Relaxed structures: TeO2 on GeS

In the stack, the two sheets are strained by up to about 3% to share a cell.

The stack (Ge30O64S30Te32), relaxed in r2SCAN+rVV10:
156
Lattice="10.4933 0 0 0 22.6448 0 0 0 23.5563" pbc="T T F"
Ge 1.753 2.59 7.014
Ge 5.243 2.582 7.011
Ge 8.743 2.585 7.01
Ge 1.752 7.118 7.005
Ge 5.246 7.115 7.008
Ge 8.741 7.114 6.99
Ge 5.245 11.645 7.012
Ge 8.747 11.641 7
Ge 1.747 11.652 7.008
Ge 1.744 16.175 7.013
Ge 5.247 16.172 7.002
Ge 8.747 16.169 7.009
Ge 1.747 20.71 7.004
Ge 5.248 20.702 6.99
Ge 8.743 20.703 7.006
S 0 8.733 7.247
S 3.498 22.321 7.248
S 3.498 4.202 7.291
S 6.995 4.198 7.31
S 10.49 4.204 7.286
S 3.5 8.733 7.28
S 6.992 8.729 7.314
S 3.503 13.265 7.289
S 6.994 13.257 7.308
S 10.49 13.261 7.28
S 3.497 17.791 7.258
S 6.997 17.784 7.308
S 10.492 17.789 7.299
S 6.998 22.317 7.309
S 10.486 22.322 7.291
S 1.752 1.937 9.345
S 5.24 1.936 9.332
S 8.746 1.939 9.338
S 1.747 6.483 9.338
S 5.248 6.468 9.334
S 8.743 6.482 9.31
S 1.747 11.01 9.329
S 5.243 10.989 9.344
S 8.749 10.994 9.318
S 1.748 15.528 9.348
S 5.244 15.535 9.329
S 8.747 15.526 9.33
S 8.742 20.049 9.332
S 1.749 20.078 9.33
S 5.247 20.063 9.309
Ge 0 0.324 9.613
Ge 3.5 0.283 9.596
Ge 6.992 0.33 9.624
Ge 3.491 4.852 9.629
Ge 7.004 4.861 9.621
Ge 10.49 4.864 9.598
Ge 0.005 9.354 9.577
Ge 3.484 9.377 9.611
Ge 7.004 9.39 9.626
Ge 3.5 13.913 9.611
Ge 6.993 13.92 9.617
Ge 10.492 13.889 9.626
Ge 0.01 18.448 9.627
Ge 3.496 18.438 9.578
Ge 6.984 18.445 9.619
O 3.975 0.59 12.599
O 9.211 0.578 12.594
O 4.537 3.411 12.614
O 9.772 3.403 12.606
O 3.958 6.235 12.59
O 9.22 6.231 12.595
O 4.543 9.072 12.609
O 9.752 9.079 12.606
O 3.963 11.892 12.601
O 9.212 11.903 12.608
O 4.522 14.728 12.59
O 9.772 14.735 12.592
O 3.971 17.558 12.619
O 9.192 17.564 12.609
O 4.512 20.39 12.6
O 9.783 20.384 12.596
Te 3.064 2.311 13.14
Te 8.305 2.3 13.127
Te 0.186 5.121 13.141
Te 5.43 5.131 13.144
Te 8.303 7.95 13.132
Te 3.067 7.962 13.123
Te 0.182 10.796 13.145
Te 5.438 10.798 13.138
Te 3.062 13.611 13.129
Te 8.311 13.617 13.146
Te 5.435 16.448 13.132
Te 0.176 16.462 13.127
Te 3.055 19.278 13.148
Te 8.305 19.289 13.138
Te 0.183 22.106 13.128
Te 5.428 22.103 13.138
O 1.041 1.129 14.204
O 6.285 1.121 14.206
O 2.206 3.959 14.214
O 7.445 3.959 14.205
O 1.038 6.788 14.208
O 6.28 6.791 14.213
O 2.202 9.62 14.204
O 7.444 9.613 14.206
O 1.036 12.447 14.212
O 6.286 12.456 14.212
O 2.203 15.278 14.202
O 7.454 15.279 14.214
O 1.039 18.115 14.207
O 6.291 18.11 14.206
O 2.205 20.937 14.213
O 7.452 20.946 14.211
O 3.659 2.049 14.922
O 8.9 2.048 14.913
O 4.826 4.883 14.925
O 10.076 4.876 14.924
O 3.658 7.709 14.909
O 8.904 7.705 14.917
O 4.834 10.546 14.921
O 10.077 10.538 14.926
O 3.662 13.369 14.915
O 8.917 13.373 14.929
O 4.841 16.195 14.918
O 10.08 16.203 14.912
O 3.661 19.029 14.928
O 8.907 19.037 14.92
O 4.826 21.86 14.921
O 10.075 21.864 14.913
Te 0.441 0.874 15.984
Te 5.69 0.874 15.991
Te 2.801 3.704 15.999
Te 8.048 3.702 15.987
Te 0.443 6.537 15.991
Te 5.689 6.536 15.998
Te 2.802 9.364 15.985
Te 8.047 9.363 15.988
Te 0.444 12.197 16
Te 5.688 12.196 15.996
Te 2.802 15.026 15.983
Te 8.048 15.028 15.998
Te 0.443 17.855 15.991
Te 5.691 17.855 15.989
Te 2.8 20.688 15.999
Te 8.048 20.689 15.996
O 1.344 2.591 16.536
O 6.591 2.59 16.533
O 1.9 5.423 16.536
O 7.145 5.422 16.534
O 1.347 8.253 16.534
O 6.592 8.252 16.538
O 1.903 11.082 16.533
O 7.147 11.083 16.532
O 1.347 13.913 16.534
O 6.594 13.914 16.539
O 1.9 16.744 16.532
O 7.149 16.746 16.537
O 1.344 19.573 16.538
O 6.592 19.574 16.534
O 1.897 22.405 16.532
O 7.146 22.406 16.536
